Relaxed structures from a DFT study of Re at the coincidence interface of Mo(110) with β-Si3N4(0001)

They can include metastable forms and reference structures, such as a clean host or a free molecule. Learned potentials proposed many of the starting structures, and made any amorphous part.

A slab (Mo89N64ReSi48), relaxed in r2SCAN with the first 43 atoms held:
202
Lattice="0 7.7175 0 -13.6428 0 0 0 0 36.51" pbc="T T F"
N -2.222 1.028 15.489
N -11.529 1.501 15.456
N -6.637 1.457 15.515
Si -1.19 2.458 15.539
N -9.056 4.964 15.523
N -4.761 5.199 15.489
N -13.46 5.405 15.544
Si -8.401 1.648 15.637
Si -4.013 3.615 15.604
N -2.261 3.849 15.639
Si -1.586 5.47 15.646
Si -10.848 7.625 15.613
Si -7.99 6.339 15.655
N -9.079 0.025 15.752
Si -12.052 2.371 16.849
Si -2.784 0.249 16.934
Si -5.623 1.343 16.92
N -0.108 2.521 16.851
Si -5.175 6.053 16.932
N -4.514 7.683 16.855
N -8.998 2.539 17.006
N -4.45 2.666 16.996
N -11.335 4.028 17.02
Si -9.538 4.213 17.011
Si -12.49 5.491 16.966
N -6.906 6.341 17.044
N -11.491 6.929 17.059
N -2.11 6.243 17.164
Mo -10.009 7.399 18.808
Mo -0.08 2.378 18.908
Mo -10.734 2.497 18.911
Mo -8.019 2.453 18.875
Mo -2.741 2.455 18.899
Mo -0.84 5.131 18.929
Mo -3.559 5.167 18.913
Mo -12.633 7.645 18.93
Mo -7.268 7.608 18.887
Mo -5.392 2.706 18.978
Mo -6.336 5.132 18.998
Mo -1.684 7.586 19.049
Mo -4.545 7.692 19.109
Mo -11.815 4.852 19.179
Mo -9.018 5.067 19.243
N -2.411 3.795 6.497
N -9.098 0.029 6.713
N -1.874 0.229 6.808
N -11.558 1.437 6.895
N -6.641 1.445 6.903
N -9.151 4.947 6.907
N -4.887 5.223 6.893
Si -10.787 0.058 7.145
Si -8.218 1.483 7.145
Si -3.953 3.922 7.079
N -0.086 5.213 7.13
Si -8.269 6.264 7.15
Si -1.349 6.431 7.174
Si -0.993 3.717 7.252
N -4.593 0.026 8.236
Si -5.61 1.453 8.237
Si -12.1 2.283 8.24
Si -5.3 6.111 8.23
Si -2.848 0.13 8.269
N -0.218 2.624 8.312
N -4.47 2.808 8.322
N -11.401 3.899 8.256
Si -9.632 4.082 8.263
N -11.387 6.699 8.35
N -8.933 2.447 8.364
Si -12.441 5.278 8.379
N -7.088 6.366 8.372
N -2.233 6.223 8.601
N -2.277 1.004 9.722
Si -1.247 2.401 9.744
N -2.271 3.824 9.748
N -9.125 0.025 9.761
N -11.676 1.431 9.753
N -6.597 1.494 9.769
Si -8.353 1.641 9.827
Si -4.068 3.679 9.782
N -9.122 4.884 9.785
N -4.857 5.258 9.766
N -13.419 5.354 9.848
Si -8.071 6.301 9.833
Si -10.896 7.575 9.832
Si -1.565 5.426 9.913
N -4.567 0.004 11.195
Si -2.807 0.184 11.187
Si -5.607 1.429 11.199
Si -12.132 2.286 11.191
N -0.251 2.417 11.191
N -4.537 2.831 11.228
N -11.397 3.889 11.229
Si -9.633 4.071 11.231
Si -5.298 6.115 11.199
N -8.873 2.477 11.257
Si -12.432 5.311 11.273
N -7.071 6.307 11.256
N -2.06 6.304 11.318
N -11.371 6.725 11.268
N -2.283 1.023 12.634
N -11.609 1.448 12.632
Si -1.236 2.44 12.641
N -4.817 5.254 12.648
N -9.09 0.032 12.725
N -6.601 1.466 12.653
Si -8.361 1.639 12.706
Si -4.037 3.67 12.676
N -2.274 3.861 12.685
N -9.107 4.912 12.673
N -13.427 5.346 12.71
Si -1.56 5.468 12.746
Si -8.046 6.323 12.715
Si -10.847 7.578 12.707
Si -12.103 2.324 14.05
N -4.564 0 14.109
Si -2.805 0.191 14.077
Si -5.608 1.426 14.087
N -0.224 2.45 14.062
N -8.862 2.483 14.148
N -4.523 2.81 14.117
N -11.38 3.932 14.144
Si -9.604 4.088 14.126
Si -12.423 5.352 14.132
Si -5.284 6.102 14.091
N -7.044 6.315 14.151
N -2.078 6.306 14.178
N -11.358 6.758 14.162
Mo -11.742 1.156 21.086
Mo -9.005 1.202 21.111
Mo -1.759 3.775 21.107
Mo -13.569 6.317 21.148
Mo -6.294 1.24 21.182
Mo -3.562 1.244 21.163
Mo -0.847 1.193 21.209
Mo -12.668 3.71 21.195
Mo -7.19 3.77 21.233
Mo -4.474 3.813 21.183
Mo -10.841 6.347 21.192
Mo -2.661 6.338 21.179
Mo -8.095 6.413 21.231
Mo -5.403 6.36 21.187
Mo -9.904 3.725 21.252
Mo -13.573 2.464 23.396
Mo -10.84 2.468 23.406
Mo -8.108 2.479 23.42
Mo -5.373 2.492 23.406
Mo -2.654 2.498 23.402
Mo -11.76 5.053 23.412
Mo -9.03 5.064 23.432
Mo -6.299 5.058 23.417
Mo -3.564 5.065 23.402
Mo -0.835 5.051 23.396
Mo -12.655 7.618 23.409
Mo -9.946 7.635 23.399
Mo -7.205 7.642 23.398
Mo -4.472 7.639 23.412
Mo -1.747 7.631 23.393
Mo -11.755 1.194 25.632
Mo -9.024 1.199 25.641
Mo -6.294 1.205 25.637
Mo -3.562 1.202 25.629
Mo -0.836 1.2 25.628
Mo -12.66 3.769 25.636
Mo -9.936 3.767 25.637
Mo -7.202 3.774 25.641
Mo -4.47 3.78 25.637
Mo -1.745 3.771 25.63
Mo -13.575 6.342 25.634
Mo -10.843 6.345 25.646
Mo -8.119 6.345 25.641
Mo -2.653 6.347 25.635
Mo -5.383 6.353 25.637
Mo -13.573 2.485 27.876
Mo -10.843 2.486 27.887
Mo -8.119 2.491 27.877
Mo -5.378 2.489 27.867
Mo -2.656 2.479 27.876
Mo -11.754 5.059 27.878
Mo -9.021 5.062 27.889
Mo -6.294 5.058 27.882
Mo -3.568 5.057 27.881
Mo -0.838 5.055 27.879
Mo -12.663 7.631 27.88
Mo -9.936 7.635 27.881
Mo -7.208 7.629 27.87
Mo -4.474 7.624 27.875
Mo -1.75 7.631 27.882
Re -6.295 1.198 29.922
Mo -11.756 1.204 30.008
Mo -9.001 1.21 30.017
Mo -3.588 1.193 30.017
Mo -0.839 1.197 30.008
Mo -12.661 3.776 30.009
Mo -9.929 3.778 30.004
Mo -7.197 3.76 30.016
Mo -4.482 3.756 30.002
Mo -1.748 3.761 30.004
Mo -13.574 6.34 30.006
Mo -2.665 6.34 30.001
Mo -10.839 6.36 30.011
Mo -8.106 6.36 30.004
Mo -5.39 6.359 30.015

A slab (Mo89N64ReSi48), relaxed in r2SCAN with the first 43 atoms held:
202
Lattice="0 7.7175 0 -13.6428 0 0 0 0 36.51" pbc="T T F"
N -2.222 1.028 15.489
N -11.529 1.501 15.456
N -6.637 1.457 15.515
Si -1.19 2.458 15.539
N -9.056 4.964 15.523
N -4.761 5.199 15.489
N -13.46 5.405 15.544
Si -8.401 1.648 15.637
Si -4.013 3.615 15.604
N -2.261 3.849 15.639
Si -1.586 5.47 15.646
Si -10.848 7.625 15.613
Si -7.99 6.339 15.655
N -9.079 0.025 15.752
Si -12.052 2.371 16.849
Si -2.784 0.249 16.934
Si -5.623 1.343 16.92
N -0.108 2.521 16.851
Si -5.175 6.053 16.932
N -4.514 7.683 16.855
N -8.998 2.539 17.006
N -4.45 2.666 16.996
N -11.335 4.028 17.02
Si -9.538 4.213 17.011
Si -12.49 5.491 16.966
N -6.906 6.341 17.044
N -11.491 6.929 17.059
N -2.11 6.243 17.164
Mo -10.009 7.399 18.808
Mo -0.08 2.378 18.908
Mo -10.734 2.497 18.911
Mo -8.019 2.453 18.875
Mo -2.741 2.455 18.899
Mo -0.84 5.131 18.929
Mo -3.559 5.167 18.913
Mo -12.633 7.645 18.93
Mo -7.268 7.608 18.887
Mo -5.392 2.706 18.978
Mo -6.336 5.132 18.998
Mo -1.684 7.586 19.049
Mo -4.545 7.692 19.109
Mo -11.815 4.852 19.179
Mo -9.018 5.067 19.243
N -2.411 3.796 6.497
N -9.099 0.029 6.713
N -1.874 0.229 6.808
N -11.558 1.437 6.895
N -6.641 1.445 6.903
N -9.151 4.947 6.907
N -4.888 5.223 6.893
Si -10.787 0.058 7.145
Si -8.218 1.483 7.145
Si -3.954 3.922 7.079
N -0.086 5.213 7.13
Si -8.27 6.264 7.15
Si -1.349 6.432 7.174
Si -0.993 3.718 7.252
N -4.594 0.026 8.236
Si -5.61 1.453 8.237
Si -12.1 2.283 8.24
Si -5.301 6.111 8.23
Si -2.849 0.13 8.269
N -0.218 2.625 8.312
N -4.471 2.808 8.322
N -11.401 3.899 8.256
Si -9.633 4.082 8.263
N -11.387 6.699 8.35
N -8.933 2.447 8.364
Si -12.442 5.278 8.379
N -7.088 6.367 8.372
N -2.234 6.223 8.601
N -2.277 1.004 9.722
Si -1.247 2.401 9.744
N -2.271 3.824 9.748
N -9.125 0.025 9.761
N -11.676 1.431 9.753
N -6.597 1.494 9.769
Si -8.354 1.641 9.827
Si -4.068 3.679 9.781
N -9.122 4.884 9.785
N -4.857 5.258 9.765
N -13.419 5.354 9.848
Si -8.071 6.301 9.833
Si -10.896 7.575 9.832
Si -1.565 5.426 9.913
N -4.567 0.004 11.195
Si -2.807 0.184 11.187
Si -5.607 1.429 11.199
Si -12.132 2.286 11.191
N -0.252 2.418 11.191
N -4.537 2.831 11.228
N -11.397 3.889 11.229
Si -9.634 4.071 11.231
Si -5.298 6.115 11.199
N -8.873 2.477 11.257
Si -12.432 5.311 11.273
N -7.071 6.307 11.256
N -2.06 6.304 11.318
N -11.371 6.725 11.268
N -2.283 1.023 12.634
N -11.609 1.448 12.632
Si -1.236 2.44 12.641
N -4.817 5.254 12.648
N -9.09 0.032 12.725
N -6.601 1.466 12.653
Si -8.361 1.639 12.706
Si -4.038 3.67 12.676
N -2.274 3.861 12.685
N -9.107 4.912 12.673
N -13.427 5.346 12.71
Si -1.56 5.468 12.746
Si -8.046 6.323 12.715
Si -10.847 7.578 12.707
Si -12.103 2.324 14.05
N -4.565 0 14.109
Si -2.805 0.191 14.077
Si -5.609 1.426 14.087
N -0.224 2.45 14.062
N -8.862 2.483 14.148
N -4.523 2.81 14.117
N -11.38 3.932 14.144
Si -9.604 4.088 14.126
Si -12.423 5.352 14.132
Si -5.284 6.102 14.091
N -7.044 6.315 14.151
N -2.078 6.306 14.178
N -11.358 6.758 14.162
Mo -11.742 1.156 21.087
Mo -9.005 1.2 21.111
Mo -1.76 3.774 21.106
Mo -13.569 6.316 21.148
Mo -6.295 1.239 21.183
Mo -3.563 1.244 21.164
Mo -0.849 1.192 21.209
Mo -12.669 3.709 21.194
Mo -7.191 3.768 21.232
Mo -4.475 3.812 21.184
Mo -10.841 6.346 21.192
Mo -2.662 6.337 21.179
Mo -8.095 6.412 21.232
Mo -5.404 6.359 21.186
Mo -9.904 3.724 21.252
Mo -13.576 2.462 23.394
Mo -10.841 2.465 23.404
Mo -8.109 2.475 23.418
Mo -5.376 2.491 23.408
Mo -2.66 2.498 23.406
Mo -0.837 5.048 23.394
Mo -11.761 5.052 23.41
Mo -9.029 5.06 23.432
Mo -6.301 5.056 23.419
Mo -3.568 5.065 23.402
Mo -12.656 7.616 23.407
Mo -9.943 7.631 23.403
Mo -7.205 7.639 23.4
Mo -4.474 7.639 23.41
Mo -1.75 7.63 23.391
Mo -11.756 1.192 25.628
Mo -9.022 1.198 25.642
Mo -6.296 1.202 25.641
Mo -3.567 1.198 25.63
Mo -0.839 1.196 25.624
Mo -12.663 3.765 25.631
Mo -9.936 3.767 25.634
Mo -7.203 3.773 25.644
Mo -4.482 3.777 25.647
Mo -1.749 3.769 25.628
Mo -13.576 6.34 25.628
Mo -10.844 6.342 25.645
Mo -5.387 6.349 25.64
Mo -2.657 6.341 25.632
Mo -8.112 6.342 25.651
Mo -13.575 2.479 27.871
Mo -10.846 2.487 27.879
Mo -8.116 2.495 27.878
Mo -5.388 2.484 27.877
Mo -2.66 2.476 27.872
Mo -11.762 5.054 27.871
Mo -9.022 5.058 27.881
Re -6.297 5.054 27.885
Mo -3.572 5.054 27.873
Mo -0.835 5.053 27.873
Mo -12.666 7.629 27.875
Mo -9.937 7.632 27.876
Mo -7.204 7.627 27.879
Mo -4.482 7.613 27.876
Mo -1.752 7.623 27.874
Mo -11.761 1.2 30.003
Mo -9.025 1.199 30.002
Mo -6.297 1.194 29.999
Mo -3.57 1.196 30.002
Mo -0.84 1.194 30.003
Mo -12.664 3.769 30.005
Mo -9.942 3.771 30.002
Mo -7.206 3.771 30.001
Mo -4.48 3.768 29.991
Mo -1.751 3.766 29.995
Mo -13.576 6.34 30.003
Mo -10.843 6.346 30.003
Mo -8.115 6.34 29.992
Mo -5.387 6.34 30.001
Mo -2.657 6.339 29.999

A slab (Mo90N64ReSi48), relaxed in r2SCAN with the first 43 atoms held:
203
Lattice="0 7.7175 0 -13.6428 0 0 0 0 36.51" pbc="T T F"
N -2.222 1.028 15.489
N -11.529 1.501 15.456
N -6.637 1.457 15.515
Si -1.19 2.458 15.539
N -9.056 4.964 15.523
N -4.761 5.199 15.489
N -13.46 5.405 15.544
Si -8.401 1.648 15.637
Si -4.013 3.615 15.604
N -2.261 3.849 15.639
Si -1.586 5.47 15.646
Si -10.848 7.625 15.613
Si -7.99 6.339 15.655
N -9.079 0.025 15.752
Si -12.052 2.371 16.849
Si -2.784 0.249 16.934
Si -5.623 1.343 16.92
N -0.108 2.521 16.851
Si -5.175 6.053 16.932
N -4.514 7.683 16.855
N -8.998 2.539 17.006
N -4.45 2.666 16.996
N -11.335 4.028 17.02
Si -9.538 4.213 17.011
Si -12.49 5.491 16.966
N -6.906 6.341 17.044
N -11.491 6.929 17.059
N -2.11 6.243 17.164
Mo -10.009 7.399 18.808
Mo -0.08 2.378 18.908
Mo -10.734 2.497 18.911
Mo -8.019 2.453 18.875
Mo -2.741 2.455 18.899
Mo -0.84 5.131 18.929
Mo -3.559 5.167 18.913
Mo -12.633 7.645 18.93
Mo -7.268 7.608 18.887
Mo -5.392 2.706 18.978
Mo -6.336 5.132 18.998
Mo -1.684 7.586 19.049
Mo -4.545 7.692 19.109
Mo -11.815 4.852 19.179
Mo -9.018 5.067 19.243
Re -0.226 1.214 6.602
N -2.33 4.303 6.606
N -9.21 0.097 6.73
Si -11.106 7.462 6.721
N -1.777 0.009 6.806
Si -0.779 3.485 6.837
N -6.69 1.497 6.91
N -9.149 4.981 6.931
N -4.918 5.342 6.854
N -11.97 1.321 6.974
Si -3.957 4.08 7.091
N -0.044 5.11 7.094
Si -1.587 5.916 7.088
Si -8.28 1.473 7.156
Si -8.368 6.367 7.157
N -4.579 0.075 8.212
Si -5.621 1.506 8.2
Si -5.364 6.174 8.223
Si -2.834 0.08 8.317
N -4.422 2.867 8.252
N -11.393 3.903 8.27
Si -9.626 4.114 8.273
Si -12.469 5.287 8.345
Si -12.07 2.326 8.376
N -8.984 2.459 8.369
N -0.224 2.544 8.355
N -7.124 6.422 8.362
N -11.454 6.708 8.351
N -2.263 6.207 8.624
N -2.276 0.998 9.719
N -6.591 1.537 9.749
N -4.888 5.277 9.742
N -9.121 0.029 9.772
N -11.621 1.437 9.793
Si -8.372 1.649 9.817
Si -1.27 2.417 9.777
Si -4.067 3.705 9.774
N -2.294 3.824 9.805
N -9.118 4.898 9.8
N -13.439 5.309 9.844
Si -8.079 6.321 9.835
Si -10.893 7.548 9.771
Si -1.563 5.406 9.924
N -4.572 0.012 11.186
Si -2.813 0.18 11.196
Si -5.615 1.443 11.184
Si -12.121 2.285 11.217
N -0.249 2.414 11.207
N -4.546 2.844 11.213
N -11.397 3.891 11.239
Si -9.633 4.077 11.235
Si -5.31 6.122 11.194
N -8.871 2.483 11.259
Si -12.433 5.316 11.258
N -7.073 6.319 11.259
N -2.059 6.307 11.322
N -11.375 6.728 11.253
N -2.289 1.028 12.636
N -11.608 1.445 12.648
N -6.602 1.469 12.647
N -4.817 5.258 12.641
N -9.092 0.033 12.73
Si -8.365 1.64 12.702
Si -1.235 2.445 12.651
Si -4.037 3.673 12.669
N -2.274 3.863 12.701
N -9.106 4.915 12.679
N -13.426 5.348 12.708
Si -1.556 5.471 12.749
Si -8.049 6.328 12.716
Si -10.849 7.571 12.691
N -4.566 0.001 14.108
Si -2.807 0.191 14.078
Si -5.611 1.428 14.081
Si -12.102 2.325 14.054
N -0.223 2.45 14.07
N -8.861 2.484 14.15
N -4.526 2.813 14.113
Si -9.604 4.088 14.125
Si -12.421 5.354 14.127
Si -5.286 6.103 14.087
N -11.38 3.932 14.15
N -7.044 6.316 14.153
N -2.078 6.308 14.181
N -11.357 6.758 14.162
Mo -11.741 1.157 21.085
Mo -9.005 1.201 21.11
Mo -1.759 3.776 21.105
Mo -13.569 6.318 21.148
Mo -6.295 1.241 21.183
Mo -3.562 1.245 21.162
Mo -0.847 1.193 21.209
Mo -12.669 3.71 21.194
Mo -7.19 3.77 21.233
Mo -4.475 3.813 21.184
Mo -10.841 6.346 21.191
Mo -2.662 6.338 21.179
Mo -8.094 6.413 21.231
Mo -5.404 6.36 21.187
Mo -9.903 3.725 21.252
Mo -13.573 2.464 23.394
Mo -10.84 2.468 23.404
Mo -8.107 2.479 23.422
Mo -5.373 2.492 23.408
Mo -2.656 2.498 23.402
Mo -11.759 5.054 23.41
Mo -9.029 5.063 23.431
Mo -6.299 5.059 23.419
Mo -3.565 5.067 23.401
Mo -0.836 5.051 23.394
Mo -12.655 7.618 23.407
Mo -9.944 7.636 23.399
Mo -7.205 7.642 23.4
Mo -4.473 7.639 23.413
Mo -1.748 7.632 23.392
Mo -11.754 1.195 25.629
Mo -9.023 1.2 25.642
Mo -6.294 1.205 25.641
Mo -3.562 1.203 25.63
Mo -0.836 1.2 25.624
Mo -12.661 3.769 25.632
Mo -9.935 3.77 25.634
Mo -7.202 3.774 25.643
Mo -4.473 3.777 25.641
Mo -1.745 3.772 25.627
Mo -13.574 6.343 25.63
Mo -10.843 6.346 25.643
Mo -8.116 6.35 25.645
Mo -2.653 6.345 25.633
Mo -5.383 6.354 25.639
Mo -13.572 2.485 27.871
Mo -10.844 2.488 27.879
Mo -8.117 2.487 27.88
Mo -5.382 2.486 27.879
Mo -2.654 2.485 27.873
Mo -11.755 5.058 27.874
Mo -9.023 5.062 27.883
Mo -6.294 5.059 27.88
Mo -3.565 5.058 27.875
Mo -0.837 5.058 27.875
Mo -12.664 7.632 27.875
Mo -9.937 7.632 27.878
Mo -7.205 7.634 27.881
Mo -4.476 7.63 27.878
Mo -1.748 7.631 27.874
Mo -11.757 1.201 30.004
Mo -9.026 1.203 30.006
Mo -6.294 1.199 30.003
Mo -3.562 1.202 30.005
Mo -0.838 1.202 30.004
Mo -12.661 3.774 30.005
Mo -9.938 3.772 30.005
Mo -7.203 3.774 30.004
Mo -4.471 3.774 30.003
Mo -1.743 3.774 30
Mo -13.573 6.345 30.002
Mo -10.844 6.348 30.007
Mo -8.117 6.344 30.005
Mo -5.384 6.346 30.004
Mo -2.655 6.347 30.002
